Relaxed structures from a DFT study of an O vacancy in amorphous In-Ga-Zn oxide (In:Ga:Zn = 3:2:1)

They can include metastable forms and reference structures, such as a clean host or a free molecule. Learned potentials proposed many of the starting structures, and made any amorphous part.

A periodic cell (Ga24In36O101Zn12, charge +2), relaxed in HSE06:
173
Lattice="13.0278 0 0 0 13.0278 0 0 0 13.0278" pbc="T T T"
O 2.161 6.942 0.06
In 4.036 8.033 0.058
O 7.766 5.964 0.178
In 3.563 0.611 0.281
O 8.927 1.034 0.336
O 7.047 2.869 0.253
O 8.509 10.12 0.314
In 6.059 10.935 0.333
Ga 3.029 5.169 0.392
O 9.909 7.895 0.587
Ga 10.378 9.837 0.769
O 4.572 6.141 0.885
O 4.141 3.547 0.997
O 10.923 11.611 1.006
In 7.834 8.158 1.129
Ga 2.634 10.562 1.086
O 5.649 12.905 1.142
In 13.023 5.175 1.181
In 10.595 2.429 1.367
Zn 7.633 4.426 1.4
O 0.946 9.819 1.393
O 1.897 4.513 1.684
O 0.546 12.831 1.691
In 7.395 1.305 1.797
O 3.375 8.854 1.923
O 12.228 3.53 1.987
O 9.867 5.526 2.131
O 3.032 1.295 2.169
O 8.716 2.988 2.344
O 6.273 10.156 2.292
In 12.527 11.118 2.316
O 3.252 11.684 2.405
Ga 3.048 3.217 2.512
O 12.718 6.814 2.526
Zn 1.2 8.282 2.53
Ga 5.106 5.851 2.6
In 10.572 7.429 2.636
O 11.06 9.513 2.557
O 11.117 1.344 3.008
O 6.702 5.001 3.049
Ga 4.859 9.145 2.982
Ga 1.778 0.027 3.061
In 4.714 0.12 3.139
O 8.491 8.066 3.051
O 8.271 0.036 3.293
O 5.934 1.841 3.297
O 5.566 7.469 3.336
O 4.049 4.706 3.579
Ga 10.07 0.147 3.834
In 9.149 4.437 3.793
Zn 7.325 11.296 3.766
In 12.508 2.789 3.873
O 0.993 11.318 3.944
O 11.275 11.783 4.117
O 2.677 2.706 4.271
O 0.521 1.017 4.42
Zn 2.884 10.968 4.408
In 5.73 3.547 4.462
In 7.254 7.332 4.531
O 1.188 7.983 4.476
In 12.822 6.445 4.631
O 4.126 9.561 4.568
O 5.708 12.056 4.612
O 3.06 12.946 4.569
O 10.916 3.908 4.69
O 0.562 4.526 4.682
O 11.014 7.83 4.741
In 10.543 9.889 4.777
Zn 7.949 1.41 5.03
O 8.644 10.719 5.055
O 7.739 3.527 5.194
O 8.796 6.092 5.234
In 2.55 4.461 5.315
In 12.887 12.243 5.437
O 9.731 0.854 5.486
In 2.131 1.336 5.809
O 6.768 8.789 6.016
In 1.06 9.148 6.115
O 4.57 3.868 6.211
O 12.381 10.341 6.19
Ga 5.359 12.865 6.227
O 6.538 1.187 6.282
Ga 11.286 4.321 6.416
Ga 7.94 4.875 6.549
O 11.95 6.045 6.544
O 6.483 6.134 6.491
In 4.719 9.479 6.497
In 10.161 7.163 6.611
O 2.685 10.302 6.639
O 2.703 5.995 6.664
O 12.028 2.752 7.049
O 10.021 9.344 7.009
In 8.127 10.327 7.045
O 3.862 0.734 7.051
Zn 10.672 1.267 7.052
O 1.932 2.981 7.128
Zn 4.629 5.755 7.131
O 1.005 12.917 7.072
O 9.716 4.699 7.289
O 5.106 11.377 7.366
Ga 6.818 7.7 7.624
O 4.855 7.771 7.836
O 0.812 7.955 7.76
Zn 7.197 1.877 7.9
In 3.972 2.825 7.935
Zn 11.334 10.492 7.888
In 2.97 11.989 7.863
O 7.405 3.91 8.04
Ga 1.566 6.293 8.068
O 8.59 7.098 8.051
O 9.113 1.64 8.24
Ga 0.382 3.121 8.229
O 11.187 12.629 8.187
O 7.81 11.904 8.443
O 6.999 9.326 8.569
O 0.676 4.869 8.869
In 9.366 3.572 9.038
O 4.481 4.8 8.958
O 5.696 2.149 9.14
In 0.062 12.785 9.163
Zn 0.551 8.819 9.418
O 12.444 10.451 9.434
In 6.019 11.01 9.412
In 9.386 12.904 9.377
O 2.63 6.872 9.517
Ga 4.073 8.079 9.506
O 0.198 1.861 9.637
O 4.087 9.854 9.638
O 1.894 11.972 9.553
O 3.085 2.099 9.691
O 11.245 3.855 9.692
In 6.392 4.272 9.784
Ga 8.7 7.147 9.909
O 4.563 12.393 10.126
Ga 4.588 1.16 10.237
O 7.083 6.356 10.246
Ga 3.691 5.579 10.462
O 12.689 7.472 10.536
O 8.035 3.317 10.622
In 12.261 5.45 10.574
O 9.148 8.737 10.689
O 10.069 6.248 10.814
O 9.917 1.297 10.918
In 3 11.006 11.034
O 9.639 11.591 10.985
In 1.748 2.86 11.052
O 4.577 7.151 11.09
In 11.644 2.516 11.232
O 1.308 9.577 11.223
Ga 12.704 10.549 11.309
O 6.766 10.892 11.396
Zn 10.903 8.012 11.457
Ga 8.482 10.238 11.452
O 12.702 12.371 11.488
O 5.5 4.726 11.637
O 0.105 3.897 11.731
O 2.821 4.57 11.661
O 4.784 1.647 11.988
Ga 6.366 6.457 11.979
Ga 8.625 2.427 12.091
Zn 0.83 7.782 12.075
O 11.608 9.557 12.354
O 1.804 1.507 12.549
In 10.429 12.819 12.474
Ga 5.343 3.24 12.722
O 10.043 3.567 12.654
O 11.979 6.114 12.729
O 4.094 10.146 12.778
O 2.341 11.993 12.793
Ga 0.495 0.301 12.95
O 11.871 1.314 12.947
O 6.218 8.124 12.908
In 9.9 5.704 12.962

A periodic cell (Ga24In36O101Zn12, charge +2), relaxed in r2SCAN:
173
Lattice="13.0278 0 0 0 13.0278 0 0 0 13.0278" pbc="T T T"
In 4.078 8.023 0.003
In 3.742 0.774 0.18
O 7.613 5.919 0.226
O 8.418 10.172 0.2
In 6.205 10.968 0.19
O 9.006 1.01 0.265
O 7.155 2.878 0.259
Ga 2.795 5.24 0.425
O 1.556 6.64 0.382
In 12.957 5.18 0.724
O 9.755 7.952 0.654
O 4.402 6.039 0.85
Ga 10.278 9.846 0.776
O 4.333 2.815 0.971
O 10.807 11.624 1.044
O 5.684 12.881 1.026
Ga 2.726 10.584 1.102
In 10.582 2.395 1.295
In 7.676 8.223 1.259
Zn 0.708 8.051 1.44
O 1.017 9.913 1.414
O 1.943 4.094 1.561
Zn 7.556 4.402 1.563
O 0.405 12.855 1.595
In 7.49 1.238 1.712
O 12.074 3.737 1.834
O 3.423 8.64 1.903
O 9.46 5.54 2.157
O 6.456 10.185 2.191
O 3.004 0.951 2.261
Ga 3.103 2.892 2.318
O 12.51 6.755 2.294
In 12.486 11.113 2.266
O 8.749 2.913 2.404
Ga 4.991 5.994 2.628
In 10.426 7.366 2.627
O 11.132 9.487 2.576
O 3.769 11.15 2.573
Ga 4.893 9.425 2.832
O 5.859 7.635 2.925
Ga 1.465 0.235 2.994
O 6.195 4.68 2.982
O 11.23 1.457 3.051
O 8.469 12.828 3.056
In 4.888 12.931 3.079
O 8.549 8.353 3.152
O 6.178 1.574 3.331
In 12.553 3.01 3.707
Zn 2.857 7.758 3.688
Zn 7.626 11.074 3.662
Ga 10.146 0.202 3.802
O 3.57 6.007 3.769
In 9.15 4.35 3.891
O 1.145 11.653 3.931
O 3.511 2.95 4.107
O 11.4 11.857 4.128
O 0.805 1.373 4.307
O 0.774 4.56 4.39
In 12.833 6.396 4.4
O 1.139 8.041 4.422
In 7.223 7.542 4.542
O 4.045 9.276 4.498
Zn 2.92 11.037 4.488
In 5.723 3.24 4.596
O 11.096 4.308 4.613
O 6.152 12.079 4.641
O 11.091 7.656 4.725
Zn 7.612 0.719 4.797
In 10.731 9.791 4.774
O 3.611 12.908 4.867
O 8.882 10.673 5.087
In 2.679 4.642 5.159
O 8.726 6.228 5.191
O 7.682 3.741 5.273
O 9.488 0.891 5.369
In 12.869 12.216 5.573
In 2.267 1.353 5.825
O 6.761 8.999 6.016
O 6.281 1.449 6.072
O 12.463 10.232 6.114
Ga 5.154 12.99 6.083
O 4.542 4.133 6.225
In 1.178 9.069 6.177
Ga 11.425 4.386 6.423
O 6.327 6.379 6.377
In 4.746 9.609 6.439
Ga 7.809 5.15 6.509
O 2.715 10.414 6.537
O 12.398 5.993 6.577
O 2.476 6.197 6.598
In 10.187 7.049 6.611
Zn 10.498 1.434 6.901
O 12.063 2.743 6.879
O 1.87 3.073 7.002
O 10.17 9.129 7.042
O 1.068 12.967 7.014
Zn 4.444 5.999 7.104
In 8.32 10.331 7.064
O 3.813 0.901 7.239
O 9.878 4.968 7.224
O 5.081 11.506 7.28
Zn 7.206 2.164 7.613
Ga 6.742 7.826 7.63
Ga 1.015 6.293 7.73
O 4.779 7.928 7.839
In 3.848 3.062 7.915
O 0.512 8.14 7.862
O 7.444 4.206 8.036
O 8.44 7.082 7.982
Zn 11.779 9.566 8.02
In 3.053 12.058 8.014
O 11.199 12.973 8.04
O 9.037 1.884 8.162
Ga 0.312 3.1 8.21
O 7.855 11.997 8.283
O 7.084 9.409 8.588
O 5.672 2.358 8.918
O 0.689 4.852 8.883
O 4.341 5.013 8.935
In 9.318 3.872 9.102
In 12.976 12.733 9.116
In 9.413 13.026 9.223
In 6.061 11.143 9.284
O 2.394 7.073 9.416
O 12.379 10.623 9.424
O 11.333 3.738 9.475
Ga 3.921 8.216 9.482
O 4.022 10 9.568
O 1.854 12.14 9.629
O 0.246 1.877 9.659
O 3.114 2.313 9.727
In 6.27 4.347 9.743
Ga 8.609 7.081 9.841
Zn 0.859 8.304 9.897
O 4.537 12.508 9.902
Ga 4.637 1.289 10.035
O 12.152 7.494 10.049
O 6.895 6.463 10.199
In 12.06 5.48 10.412
Ga 3.376 5.727 10.351
O 9.691 5.727 10.483
O 7.904 3.268 10.57
O 9.186 8.544 10.784
O 9.615 11.583 10.832
O 9.914 1.282 10.851
In 1.686 2.943 11.053
O 4.337 7.226 11.073
In 2.943 11.063 11.062
In 11.617 2.519 11.151
O 1.364 9.611 11.236
O 6.788 10.86 11.23
Ga 8.522 10.177 11.311
Ga 12.724 10.464 11.252
O 12.691 12.31 11.538
Zn 10.994 7.978 11.568
O 2.734 4.683 11.67
O 5.462 4.732 11.657
O 5.05 1.608 11.776
O 0.007 4.029 11.762
Ga 8.606 2.393 11.998
Ga 6.327 6.419 11.968
O 11.569 9.607 12.395
In 10.489 12.745 12.36
O 1.86 1.548 12.535
O 11.582 6.206 12.473
Ga 5.477 3.198 12.64
O 10.026 3.536 12.557
O 6.185 8.1 12.85
O 4.12 10.136 12.796
Ga 0.538 0.319 12.856
O 11.903 1.341 12.873
In 9.637 5.626 12.854
O 2.469 12.074 12.915

A periodic cell (Ga24In36O101Zn12, charge +2), relaxed in HSE06:
173
Lattice="13.0278 0 0 0 13.0278 0 0 0 13.0278" pbc="T T T"
In 9.677 5.577 0.064
In 3.719 0.766 0.17
O 7.126 2.774 0.223
O 7.654 5.714 0.227
O 8.445 10.213 0.202
In 6.212 11.039 0.178
O 9.034 1.006 0.289
Ga 2.766 5.279 0.403
O 1.471 6.612 0.365
In 12.935 5.182 0.707
O 9.73 7.983 0.717
Ga 10.314 9.852 0.774
O 4.332 2.784 0.921
O 4.365 6.07 0.853
O 10.859 11.617 1.023
O 5.708 12.899 1.039
Ga 2.762 10.563 1.098
In 10.582 2.371 1.29
In 7.693 8.377 1.322
Zn 0.676 8.062 1.391
O 1.041 9.919 1.434
O 1.954 4.096 1.526
Zn 7.426 4.281 1.559
O 0.436 12.855 1.591
In 7.507 1.204 1.714
O 12.066 3.735 1.804
O 3.462 8.666 1.868
O 3.018 0.965 2.249
O 9.534 5.594 2.236
O 6.469 10.191 2.158
Ga 3.125 2.911 2.275
O 12.492 6.786 2.304
In 12.514 11.127 2.272
O 8.734 2.944 2.373
Ga 4.969 6.028 2.626
O 11.148 9.525 2.602
O 3.791 11.171 2.565
In 10.428 7.428 2.678
Ga 4.902 9.462 2.828
O 5.858 7.656 2.94
Ga 1.476 0.271 2.995
O 11.232 1.472 3.049
O 6.13 4.678 2.966
O 8.491 12.837 3.077
In 4.884 12.966 3.077
O 8.547 8.412 3.21
O 6.199 1.585 3.328
In 12.559 3.039 3.68
Zn 2.862 7.815 3.681
Zn 7.641 11.11 3.728
Ga 10.163 0.225 3.828
O 3.557 6.06 3.769
In 9.142 4.354 3.88
O 1.152 11.691 3.933
O 3.554 3.027 4.041
O 11.41 11.872 4.147
O 0.852 1.447 4.277
O 0.764 4.593 4.373
In 12.847 6.437 4.389
In 7.21 7.55 4.547
O 1.158 8.057 4.461
O 4.056 9.319 4.49
Zn 2.931 11.073 4.485
In 5.696 3.252 4.585
O 11.073 4.259 4.598
O 6.127 12.091 4.62
O 11.089 7.681 4.745
Zn 7.615 0.769 4.801
In 10.734 9.806 4.798
O 3.6 12.95 4.861
In 2.677 4.661 5.114
O 7.651 3.767 5.23
O 8.702 6.237 5.18
O 8.904 10.683 5.15
O 9.491 0.92 5.376
In 12.879 12.165 5.577
In 2.207 1.338 5.878
O 6.752 9.005 6.006
O 6.268 1.451 6.073
O 12.466 10.207 6.119
Ga 5.136 13.006 6.073
O 4.5 4.121 6.221
In 1.188 9.067 6.215
Ga 11.416 4.385 6.392
O 6.302 6.378 6.358
In 4.751 9.625 6.43
Ga 7.783 5.152 6.49
O 12.382 5.993 6.534
O 2.716 10.416 6.54
O 2.451 6.164 6.598
In 10.153 7.043 6.595
Zn 10.489 1.438 6.933
O 12.042 2.752 6.883
O 1.835 3.048 7.037
O 1.032 12.949 7.007
Zn 4.418 5.994 7.105
O 10.177 9.099 7.084
In 8.346 10.306 7.111
O 3.786 0.893 7.243
O 9.872 4.976 7.187
O 5.085 11.511 7.26
Zn 7.187 2.16 7.628
Ga 6.718 7.831 7.599
Ga 0.966 6.265 7.689
O 4.769 7.945 7.823
In 3.809 3.081 7.918
O 0.512 8.116 7.871
O 7.443 4.201 8.014
O 8.401 7.093 7.954
In 3.079 12.047 8.026
Zn 11.805 9.494 8.061
O 11.193 12.994 8.093
O 9.014 1.871 8.181
Ga 0.255 3.098 8.241
O 7.879 11.963 8.324
O 7.056 9.407 8.574
O 5.642 2.37 8.908
O 0.622 4.865 8.862
O 4.359 5.018 8.94
In 9.319 3.882 9.08
In 12.971 12.718 9.135
In 9.412 0 9.245
In 6.068 11.141 9.287
O 2.436 7.078 9.432
O 12.359 10.624 9.435
O 11.332 3.676 9.46
Ga 3.944 8.22 9.485
O 4.032 10.004 9.582
O 1.851 12.111 9.608
O 0.246 1.863 9.681
O 3.102 2.338 9.736
In 6.282 4.336 9.727
Ga 8.624 7.064 9.808
O 4.539 12.506 9.849
Ga 4.607 1.284 10.001
Zn 0.897 8.226 9.955
O 12.178 7.475 10.087
O 6.946 6.406 10.23
O 9.755 5.714 10.294
In 11.992 5.461 10.386
Ga 3.424 5.742 10.367
O 7.912 3.264 10.557
O 9.171 8.527 10.78
O 9.613 11.581 10.85
O 9.9 1.274 10.875
In 1.675 2.954 11.066
O 4.372 7.248 11.073
In 2.927 11.044 11.053
In 11.608 2.51 11.151
O 1.361 9.609 11.24
Ga 12.718 10.447 11.249
O 6.795 10.85 11.234
Ga 8.529 10.168 11.316
O 12.695 12.292 11.548
O 5.462 4.699 11.648
Zn 10.967 7.95 11.563
O 5.02 1.548 11.746
O 13.012 4.034 11.741
O 2.727 4.701 11.658
Ga 8.611 2.395 11.995
Ga 6.437 6.317 12
O 11.581 9.568 12.397
In 10.481 12.74 12.365
O 1.846 1.521 12.507
O 11.513 6.179 12.476
Ga 5.467 3.137 12.583
O 10.024 3.526 12.574
O 4.189 10.136 12.791
Ga 0.511 0.325 12.853
O 11.894 1.333 12.864
O 6.306 7.985 12.88
O 2.524 12.044 12.902
In 4.229 8.045 13.022

A periodic cell (Ga24In36O101Zn12, charge +2), relaxed in r2SCAN:
173
Lattice="13.0278 0 0 0 13.0278 0 0 0 13.0278" pbc="T T T"
In 3.917 7.982 0.021
In 3.744 0.783 0.19
O 7.611 5.966 0.231
O 8.424 10.133 0.215
In 6.164 10.912 0.202
O 9.004 1.012 0.276
O 7.149 2.891 0.272
O 1.894 6.885 0.265
Ga 2.86 5.27 0.378
O 9.786 7.92 0.623
In 12.965 5.087 0.748
Ga 10.279 9.835 0.779
O 4.269 2.879 0.93
O 4.486 5.998 0.855
O 5.668 12.872 1.027
Ga 2.731 10.604 1.129
O 10.8 11.615 1.061
In 7.678 8.175 1.237
In 10.574 2.374 1.325
Zn 0.769 8.046 1.373
O 1.025 9.921 1.411
O 1.902 4.198 1.505
Zn 7.563 4.42 1.555
O 0.405 12.857 1.619
In 7.482 1.234 1.716
O 12.082 3.681 1.886
O 3.444 8.672 1.961
O 9.508 5.519 2.146
O 12.62 6.723 2.235
O 6.461 10.204 2.216
O 2.982 0.999 2.262
Ga 3.053 2.944 2.284
In 12.493 11.103 2.265
O 8.742 2.913 2.412
Ga 5.013 6.003 2.644
In 10.472 7.344 2.591
O 11.149 9.457 2.562
O 3.764 11.185 2.591
Ga 4.918 9.422 2.858
Ga 1.475 0.233 3.014
O 6.245 4.712 3.01
O 5.873 7.645 2.959
O 11.215 1.429 3.084
O 8.578 8.307 3.117
O 8.458 12.832 3.067
In 4.88 12.95 3.086
O 6.17 1.588 3.326
Zn 2.868 7.779 3.697
Zn 7.616 11.084 3.666
Ga 10.135 0.168 3.823
In 12.531 2.97 3.769
O 3.576 6.023 3.77
In 9.146 4.352 3.894
O 1.155 11.648 3.948
O 3.522 3.02 4.046
O 11.4 11.825 4.129
O 0.8 1.349 4.347
O 0.776 4.539 4.391
In 12.869 6.39 4.389
O 1.154 8.037 4.449
In 7.258 7.546 4.542
O 4.063 9.302 4.524
Zn 2.934 11.045 4.507
In 5.728 3.256 4.587
O 11.085 4.287 4.634
O 11.115 7.622 4.693
O 6.147 12.097 4.651
Zn 7.607 0.721 4.812
In 10.738 9.761 4.762
O 3.604 12.933 4.878
O 8.886 10.649 5.071
In 2.688 4.648 5.155
O 8.743 6.221 5.206
O 7.692 3.734 5.29
O 9.484 0.851 5.397
In 12.866 12.197 5.577
In 2.24 1.32 5.886
O 6.786 8.99 6.024
O 6.277 1.459 6.079
O 12.47 10.214 6.115
Ga 5.152 12.998 6.095
O 4.544 4.122 6.221
In 1.198 9.071 6.2
Ga 11.433 4.383 6.437
O 6.341 6.374 6.391
Ga 7.816 5.147 6.52
In 4.77 9.611 6.456
O 12.41 5.989 6.576
O 2.483 6.189 6.605
In 10.207 7.037 6.613
O 2.731 10.415 6.567
Zn 10.499 1.425 6.913
O 12.07 2.739 6.893
O 1.874 3.062 7.024
O 10.183 9.115 7.023
O 1.049 12.937 7.042
Zn 4.457 5.998 7.103
In 8.333 10.328 7.06
O 3.814 0.884 7.267
O 9.896 4.968 7.251
O 5.107 11.508 7.289
Zn 7.215 2.171 7.615
Ga 6.762 7.819 7.64
Ga 1.019 6.292 7.734
O 4.798 7.929 7.848
In 3.866 3.057 7.919
O 0.508 8.135 7.874
O 8.459 7.079 8.002
Zn 11.787 9.564 8.016
O 7.462 4.209 8.052
In 3.089 12.03 8.063
O 11.202 12.976 8.057
O 9.042 1.885 8.175
Ga 0.318 3.1 8.226
O 7.877 11.99 8.291
O 7.096 9.411 8.59
O 5.69 2.364 8.93
O 0.694 4.855 8.893
O 4.357 5.01 8.925
In 9.333 3.865 9.117
In 12.988 12.729 9.119
In 9.422 13.025 9.24
In 6.085 11.144 9.297
O 2.411 7.084 9.41
O 12.375 10.626 9.425
O 11.345 3.739 9.506
Ga 3.944 8.223 9.49
O 4.02 10.013 9.569
O 0.255 1.878 9.675
O 3.132 2.303 9.731
O 1.866 12.151 9.659
In 6.289 4.367 9.755
Ga 8.617 7.085 9.864
Zn 0.873 8.294 9.91
O 4.561 12.509 9.911
Ga 4.66 1.29 10.044
O 12.167 7.488 10.079
O 6.905 6.479 10.23
Ga 3.392 5.735 10.332
In 12.086 5.476 10.436
O 9.712 5.744 10.526
O 7.919 3.284 10.589
O 9.205 8.556 10.783
O 9.918 1.286 10.867
O 9.611 11.588 10.855
In 1.707 2.929 11.056
O 4.362 7.22 11.067
In 2.939 11.053 11.088
In 11.628 2.509 11.175
O 1.358 9.612 11.237
O 6.787 10.845 11.249
Ga 8.525 10.174 11.33
Ga 12.722 10.466 11.252
O 2.733 4.69 11.642
Zn 11.004 7.973 11.591
O 12.692 12.31 11.553
O 5.46 4.743 11.653
O 5.059 1.614 11.789
O 0.031 4.013 11.789
Ga 8.615 2.4 12.014
Ga 6.267 6.467 11.99
O 11.577 9.61 12.404
In 10.494 12.742 12.379
O 11.644 6.179 12.51
O 1.855 1.561 12.562
Ga 5.475 3.215 12.639
O 10.037 3.536 12.582
In 9.65 5.633 12.844
O 4.076 10.118 12.805
Ga 0.552 0.308 12.874
O 11.905 1.333 12.897
O 6.101 8.131 12.906
O 2.46 12.091 12.931

A periodic cell (Ga24In36O101Zn12, charge +2), relaxed in HSE06:
173
Lattice="13.0278 0 0 0 13.0278 0 0 0 13.0278" pbc="T T T"
In 3.965 8 0.025
In 3.732 0.781 0.184
O 7.633 5.939 0.232
O 1.979 6.981 0.201
O 8.443 10.124 0.225
In 6.156 10.945 0.211
O 9.008 1.016 0.3
O 7.137 2.864 0.264
Ga 2.85 5.329 0.333
O 9.802 7.912 0.609
In 12.932 5.037 0.764
Ga 10.299 9.827 0.768
O 4.243 2.869 0.869
O 4.485 6.004 0.858
O 10.825 11.602 1.046
O 5.672 12.887 1.035
Ga 2.75 10.604 1.143
In 7.707 8.186 1.212
In 10.564 2.36 1.344
Zn 0.773 8.05 1.298
O 1.039 9.93 1.425
O 1.895 4.248 1.451
Zn 7.537 4.405 1.543
O 0.42 12.854 1.622
In 7.485 1.239 1.726
O 12.098 3.627 1.899
O 3.471 8.71 1.962
Ga 3.047 2.98 2.224
O 9.559 5.513 2.151
O 12.651 6.724 2.218
O 6.467 10.22 2.204
O 2.976 1.031 2.251
In 12.502 11.106 2.254
O 8.732 2.928 2.406
Ga 5.003 6.026 2.645
In 10.489 7.342 2.568
O 11.157 9.457 2.553
O 3.771 11.22 2.594
Ga 4.937 9.444 2.865
Ga 1.479 0.264 3.018
O 6.238 4.737 3
O 5.86 7.661 2.989
O 11.205 1.424 3.102
O 8.579 8.269 3.086
O 8.462 12.849 3.083
In 4.87 12.985 3.085
O 6.17 1.603 3.323
Zn 2.881 7.831 3.698
Zn 7.612 11.114 3.68
Ga 10.136 0.167 3.848
In 12.523 2.966 3.793
O 3.57 6.069 3.769
O 3.57 3.129 3.949
In 9.138 4.362 3.882
O 1.164 11.677 3.951
O 11.395 11.809 4.127
O 0.838 1.397 4.342
O 0.757 4.56 4.391
In 12.887 6.423 4.376
In 7.268 7.552 4.524
O 1.179 8.041 4.498
O 4.079 9.349 4.529
Zn 2.95 11.079 4.512
In 5.713 3.28 4.559
O 11.048 4.224 4.649
O 6.127 12.118 4.636
O 11.106 7.611 4.668
In 10.734 9.741 4.745
Zn 7.602 0.743 4.823
O 3.594 12.974 4.878
In 2.689 4.665 5.107
O 8.884 10.606 5.075
O 8.724 6.225 5.212
O 7.672 3.752 5.263
O 9.484 0.826 5.424
In 12.861 12.139 5.559
In 2.181 1.265 5.955
O 6.79 8.966 6.011
O 6.264 1.458 6.086
O 12.469 10.175 6.098
Ga 5.136 13.008 6.09
O 4.506 4.096 6.207
In 1.216 9.077 6.236
Ga 11.415 4.386 6.434
O 6.327 6.356 6.408
Ga 7.799 5.14 6.516
O 12.382 5.997 6.541
In 4.791 9.613 6.453
O 2.461 6.143 6.61
In 10.187 7.031 6.599
O 2.743 10.417 6.586
Zn 10.49 1.415 6.948
O 12.045 2.755 6.925
O 10.186 9.092 7.022
O 0.969 12.914 7.035
O 1.857 3.017 7.056
Zn 4.437 5.984 7.106
In 8.346 10.301 7.067
O 3.789 0.851 7.285
O 9.89 4.98 7.256
O 5.134 11.5 7.272
Zn 7.198 2.166 7.627
Ga 6.755 7.807 7.625
Ga 0.972 6.27 7.693
O 4.793 7.943 7.837
In 3.846 3.057 7.917
O 0.507 8.115 7.874
O 8.452 7.09 8.01
Zn 11.8 9.535 8.018
O 7.47 4.205 8.053
In 3.159 11.987 8.114
O 11.193 12.997 8.123
O 9.021 1.871 8.201
Ga 0.308 3.094 8.239
O 7.917 11.946 8.318
O 7.069 9.41 8.562
O 5.671 2.38 8.926
O 0.637 4.863 8.871
O 4.365 5.005 8.923
In 9.323 3.85 9.116
In 12.997 12.721 9.118
In 6.117 11.143 9.305
In 9.425 13.021 9.269
O 2.444 7.104 9.42
O 12.362 10.633 9.415
Ga 3.968 8.234 9.493
O 11.309 3.736 9.55
O 4.019 10.025 9.587
O 1.876 12.138 9.649
O 0.249 1.882 9.689
O 3.131 2.316 9.739
In 6.292 4.368 9.749
Ga 8.614 7.085 9.87
Zn 0.891 8.245 9.939
O 4.595 12.513 9.867
Ga 4.653 1.29 10.028
O 12.182 7.459 10.105
O 6.92 6.454 10.245
Ga 3.416 5.753 10.326
In 12.075 5.46 10.455
O 7.922 3.296 10.599
O 9.722 5.772 10.557
O 9.191 8.571 10.771
O 9.904 1.288 10.891
O 9.604 11.6 10.888
In 1.71 2.928 11.067
O 4.396 7.227 11.061
In 2.909 11.031 11.102
In 11.625 2.495 11.184
O 1.336 9.618 11.228
Ga 12.705 10.469 11.236
Ga 8.529 10.18 11.349
O 6.791 10.848 11.269
O 2.718 4.712 11.615
O 5.465 4.723 11.647
Zn 10.987 7.961 11.579
O 12.694 12.307 11.557
O 5.052 1.578 11.775
O 0.03 3.994 11.789
Ga 8.621 2.402 12.022
Ga 6.284 6.437 11.999
O 11.583 9.593 12.392
In 10.483 12.75 12.397
O 1.845 1.544 12.549
O 11.654 6.144 12.534
Ga 5.476 3.183 12.608
O 10.038 3.526 12.607
In 9.66 5.615 12.85
O 4.098 10.123 12.808
Ga 0.532 0.311 12.879
O 11.891 1.325 12.902
O 6.131 8.097 12.912
O 2.49 12.082 12.928
